Relaxed crystal structures

PbRhO3 (Fd-3m), no spin, relaxed in r2SCAN:
{"group": "Fd-3m", "origin": 2, "cell": {"a": 10.152}, "sites": [["Pb", "16d", 0.5, 0.5, 0.5], ["Rh", "16c", 0, 0, 0], ["O", "48f", 0.3285, 0.125, 0.125]]}

MgCoO3 (R-3), relaxed in r2SCAN:
{"group": "R-3", "cell": {"a": 4.882, "c": 13.564}, "sites": [["Mg", "6c", 0, 0, 0.3597], ["Co", "6c", 0, 0, 0.1602], ["O", "18f", 0.3169, 0.0285, 0.2436]]}
